Relaxed structures from a DFT study of SiI3CH3 adsorbed on Si-terminated hexagonal MoSi2(10-11)

They can include metastable forms and reference structures, such as a clean host or a free molecule. Learned potentials proposed many of the starting structures, and made any amorphous part.

A slab (CH3I3Mo18Si43), relaxed in rev-vdW-DF2 with the first 27 atoms held:
68
Lattice="10.3614 0 0 -1.1248 10.3002 0 0 0 25" pbc="T T F"
Si 4.466 0.665 6
Si 9.451 2.389 6.018
Si 7.545 4.098 6
Si 2.169 5.822 6.018
Si 0.262 7.532 6
Si 5.248 9.255 6.018
Si 1.502 1.751 6.596
Si 4.58 5.184 6.596
Si 7.659 8.617 6.596
Si 7.383 1.099 7.139
Mo 5.476 2.832 7.148
Si 0.1 4.532 7.139
Mo 8.555 6.265 7.148
Si 3.179 7.965 7.139
Mo 1.273 9.699 7.148
Mo 9.818 0.487 7.717
Mo 2.536 3.92 7.717
Mo 5.614 7.354 7.717
Si 3.408 1.566 8.296
Mo 8.417 3.292 8.287
Si 6.487 4.999 8.296
Mo 1.134 6.726 8.287
Si -0.796 8.433 8.296
Mo 4.213 10.159 8.287
Si 0.491 2.657 8.839
Si 3.57 6.09 8.839
Si 6.649 9.524 8.839
Si 1.391 0.372 9.375
Si 6.365 2.104 9.432
Si 4.471 3.805 9.374
Si 9.446 5.54 9.429
Si 7.548 7.239 9.373
Si 2.161 8.972 9.43
Si 8.77 1.482 10.084
Si 1.489 4.91 10.078
Si 4.566 8.347 10.084
Mo 2.345 2.555 10.476
Mo 5.42 5.991 10.481
Mo 8.5 9.426 10.48
Si 4.276 0.838 10.591
Si 7.354 4.274 10.589
Si 0.069 7.707 10.59
Mo 6.704 0.19 11.182
Mo 9.787 3.628 11.175
Mo 2.501 7.058 11.171
Mo 5.26 3.054 11.615
Mo 8.339 6.488 11.609
Mo 1.056 9.919 11.616
Si 0.319 1.283 11.84
Si 3.389 4.712 11.838
Si 6.475 8.145 11.835
Si 7.659 2.407 12.232
Si 0.377 5.837 12.231
Si 3.455 9.268 12.23
Si 8.78 0.023 12.832
Si 3.226 1.737 12.826
Si 1.495 3.448 12.827
Si 6.31 5.165 12.824
Si 4.567 6.881 12.831
Si 9.38 8.599 12.822
H 7.835 6.833 15.121
I 1.098 6.375 15.502
I 8.834 3.334 15.636
C 7.991 6.76 16.209
Si 9.365 5.558 16.565
H 8.253 7.751 16.607
H 7.062 6.408 16.681
I 9.754 5.368 18.983

A slab (CH3I3Mo18Si43), relaxed in rev-vdW-DF2 with the first 27 atoms held:
68
Lattice="10.3614 0 0 -1.1248 10.3002 0 0 0 25" pbc="T T F"
Si 4.466 0.665 6
Si 9.451 2.389 6.018
Si 7.545 4.098 6
Si 2.169 5.822 6.018
Si 0.262 7.532 6
Si 5.248 9.255 6.018
Si 1.502 1.751 6.596
Si 4.58 5.184 6.596
Si 7.659 8.617 6.596
Si 7.383 1.099 7.139
Mo 5.476 2.832 7.148
Si 0.1 4.532 7.139
Mo 8.555 6.265 7.148
Si 3.179 7.965 7.139
Mo 1.273 9.699 7.148
Mo 9.818 0.487 7.717
Mo 2.536 3.92 7.717
Mo 5.614 7.354 7.717
Si 3.408 1.566 8.296
Mo 8.417 3.292 8.287
Si 6.487 4.999 8.296
Mo 1.134 6.726 8.287
Si -0.796 8.433 8.296
Mo 4.213 10.159 8.287
Si 0.491 2.657 8.839
Si 3.57 6.09 8.839
Si 6.649 9.524 8.839
Si 1.391 0.373 9.374
Si 6.365 2.106 9.43
Si 4.47 3.806 9.375
Si 9.443 5.537 9.432
Si 7.549 7.239 9.375
Si 2.162 8.973 9.429
Si 8.77 1.48 10.085
Si 1.487 4.915 10.084
Si 4.567 8.344 10.079
Mo 2.342 2.56 10.478
Mo 5.424 5.989 10.477
Mo 8.498 9.424 10.48
Si 4.273 0.842 10.591
Si 7.354 4.272 10.592
Si 0.071 7.707 10.59
Mo 6.704 0.191 11.17
Mo 9.783 3.622 11.181
Mo 2.503 7.061 11.173
Mo 5.259 3.052 11.616
Mo 8.338 6.488 11.617
Mo 1.057 9.921 11.611
Si 0.319 1.278 11.837
Si 3.397 4.716 11.839
Si 6.47 8.147 11.837
Si 7.659 2.4 12.231
Si 0.377 5.838 12.23
Si 3.456 9.27 12.228
Si 8.768 0.014 12.831
Si 3.223 1.731 12.826
Si 1.498 3.455 12.831
Si 6.303 5.172 12.826
Si 4.573 6.886 12.827
Si 9.391 8.603 12.827
I 1.577 6.86 15.647
I 4.249 9.871 15.566
I 1.501 0.351 16.319
Si 2.187 9.028 16.657
C 2.521 8.8 18.478
H 3.338 8.077 18.615
H 2.807 9.762 18.925
H 1.615 8.423 18.973

A slab (CH3I3Mo18Si43), relaxed in rev-vdW-DF2 with the first 27 atoms held:
68
Lattice="10.3614 0 0 -1.1248 10.3002 0 0 0 25" pbc="T T F"
Si 4.466 0.665 6
Si 9.451 2.389 6.018
Si 7.545 4.098 6
Si 2.169 5.822 6.018
Si 0.262 7.532 6
Si 5.248 9.255 6.018
Si 1.502 1.751 6.596
Si 4.58 5.184 6.596
Si 7.659 8.617 6.596
Si 7.383 1.099 7.139
Mo 5.476 2.832 7.148
Si 0.1 4.532 7.139
Mo 8.555 6.265 7.148
Si 3.179 7.965 7.139
Mo 1.273 9.699 7.148
Mo 9.818 0.487 7.717
Mo 2.536 3.92 7.717
Mo 5.614 7.354 7.717
Si 3.408 1.566 8.296
Mo 8.417 3.292 8.287
Si 6.487 4.999 8.296
Mo 1.134 6.726 8.287
Si -0.796 8.433 8.296
Mo 4.213 10.159 8.287
Si 0.491 2.657 8.839
Si 3.57 6.09 8.839
Si 6.649 9.524 8.839
Si 1.391 0.372 9.373
Si 6.365 2.106 9.43
Si 4.47 3.805 9.375
Si 9.444 5.537 9.432
Si 7.549 7.239 9.374
Si 2.163 8.973 9.429
Si 8.77 1.48 10.084
Si 1.487 4.916 10.084
Si 4.568 8.343 10.078
Mo 2.342 2.56 10.479
Mo 5.424 5.988 10.476
Mo 8.499 9.424 10.481
Si 4.273 0.84 10.59
Si 7.354 4.271 10.591
Si 0.072 7.707 10.589
Mo 6.704 0.191 11.171
Mo 9.783 3.623 11.182
Mo 2.504 7.062 11.175
Mo 5.259 3.052 11.616
Mo 8.338 6.488 11.615
Mo 1.057 9.922 11.609
Si 0.318 1.278 11.835
Si 3.398 4.717 11.84
Si 6.468 8.146 11.838
Si 7.658 2.401 12.23
Si 0.376 5.84 12.232
Si 3.456 9.27 12.232
Si 8.77 0.014 12.831
Si 3.223 1.732 12.821
Si 1.498 3.457 12.832
Si 6.305 5.171 12.826
Si 4.574 6.882 12.828
Si 9.388 8.598 12.823
H 0.537 10.274 15.109
I 4.165 9.815 15.502
I 1.535 6.779 15.635
C 0.693 10.207 16.198
H 2.082 0.9 16.59
Si 2.066 9.005 16.56
H -0.236 9.859 16.673
I 2.448 8.822 18.98

A slab (CH3I3Mo18Si43), relaxed in rev-vdW-DF2 with the first 27 atoms held:
68
Lattice="10.3614 0 0 -1.1248 10.3002 0 0 0 25" pbc="T T F"
Si 4.466 0.665 6
Si 9.451 2.389 6.018
Si 7.545 4.098 6
Si 2.169 5.822 6.018
Si 0.262 7.532 6
Si 5.248 9.255 6.018
Si 1.502 1.751 6.596
Si 4.58 5.184 6.596
Si 7.659 8.617 6.596
Si 7.383 1.099 7.139
Mo 5.476 2.832 7.148
Si 0.1 4.532 7.139
Mo 8.555 6.265 7.148
Si 3.179 7.965 7.139
Mo 1.273 9.699 7.148
Mo 9.818 0.487 7.717
Mo 2.536 3.92 7.717
Mo 5.614 7.354 7.717
Si 3.408 1.566 8.296
Mo 8.417 3.292 8.287
Si 6.487 4.999 8.296
Mo 1.134 6.726 8.287
Si -0.796 8.433 8.296
Mo 4.213 10.159 8.287
Si 0.491 2.657 8.839
Si 3.57 6.09 8.839
Si 6.649 9.524 8.839
Si 1.391 0.372 9.375
Si 6.365 2.104 9.431
Si 4.47 3.806 9.375
Si 9.445 5.538 9.431
Si 7.549 7.239 9.372
Si 2.162 8.973 9.429
Si 8.771 1.484 10.086
Si 1.489 4.909 10.079
Si 4.567 8.348 10.084
Mo 2.343 2.554 10.477
Mo 5.419 5.991 10.48
Mo 8.5 9.427 10.476
Si 4.276 0.838 10.591
Si 7.356 4.274 10.59
Si 0.068 7.71 10.589
Mo 6.705 0.191 11.182
Mo 9.787 3.628 11.188
Mo 2.5 7.059 11.167
Mo 5.259 3.054 11.616
Mo 8.337 6.49 11.609
Mo 1.056 9.918 11.615
Si 0.319 1.278 11.838
Si 3.39 4.715 11.841
Si 6.474 8.145 11.834
Si 7.659 2.407 12.233
Si 0.377 5.849 12.232
Si 3.456 9.267 12.232
Si 8.78 0.016 12.83
Si 3.23 1.733 12.823
Si 1.505 3.449 12.825
Si 6.303 5.175 12.824
Si 4.562 6.886 12.833
Si 9.38 8.597 12.827
H 8.781 4.186 14.61
I 1.153 6.436 15.47
C 8.967 3.97 15.675
H 9.772 3.225 15.758
H 8.047 3.569 16.127
I 7.675 7.22 16.347
Si 9.456 5.541 16.547
I -0.408 5.103 18.911

A slab (CH3I3Mo18Si43), relaxed in rev-vdW-DF2 with the first 27 atoms held:
68
Lattice="10.3614 0 0 -1.1248 10.3002 0 0 0 25" pbc="T T F"
Si 4.466 0.665 6
Si 9.451 2.389 6.018
Si 7.545 4.098 6
Si 2.169 5.822 6.018
Si 0.262 7.532 6
Si 5.248 9.255 6.018
Si 1.502 1.751 6.596
Si 4.58 5.184 6.596
Si 7.659 8.617 6.596
Si 7.383 1.099 7.139
Mo 5.476 2.832 7.148
Si 0.1 4.532 7.139
Mo 8.555 6.265 7.148
Si 3.179 7.965 7.139
Mo 1.273 9.699 7.148
Mo 9.818 0.487 7.717
Mo 2.536 3.92 7.717
Mo 5.614 7.354 7.717
Si 3.408 1.566 8.296
Mo 8.417 3.292 8.287
Si 6.487 4.999 8.296
Mo 1.134 6.726 8.287
Si -0.796 8.433 8.296
Mo 4.213 10.159 8.287
Si 0.491 2.657 8.839
Si 3.57 6.09 8.839
Si 6.649 9.524 8.839
Si 1.391 0.373 9.374
Si 6.364 2.107 9.43
Si 4.47 3.806 9.375
Si 9.443 5.537 9.432
Si 7.55 7.239 9.375
Si 2.162 8.973 9.43
Si 8.769 1.481 10.085
Si 1.485 4.915 10.087
Si 4.565 8.346 10.081
Mo 2.343 2.56 10.478
Mo 5.424 5.99 10.472
Mo 8.501 9.425 10.48
Si 4.272 0.839 10.593
Si 7.353 4.272 10.596
Si 0.069 7.706 10.591
Mo 6.704 0.192 11.167
Mo 9.783 3.623 11.181
Mo 2.5 7.059 11.171
Mo 5.259 3.052 11.617
Mo 8.336 6.489 11.619
Mo 1.056 9.922 11.613
Si 0.317 1.278 11.832
Si 3.4 4.718 11.84
Si 6.476 8.153 11.837
Si 7.66 2.396 12.233
Si 0.377 5.843 12.238
Si 3.457 9.264 12.232
Si 8.765 0.018 12.832
Si 3.211 1.733 12.823
Si 1.494 3.458 12.828
Si 6.291 5.176 12.827
Si 4.569 6.895 12.816
Si 9.387 8.609 12.832
I 5.277 0.196 15.57
I 2.497 6.844 15.899
I 6.472 7.355 16.465
Si 4.246 8.347 16.79
C 3.929 8.645 18.604
H 2.936 9.098 18.735
H 4.695 9.324 19.006
H 3.968 7.691 19.148
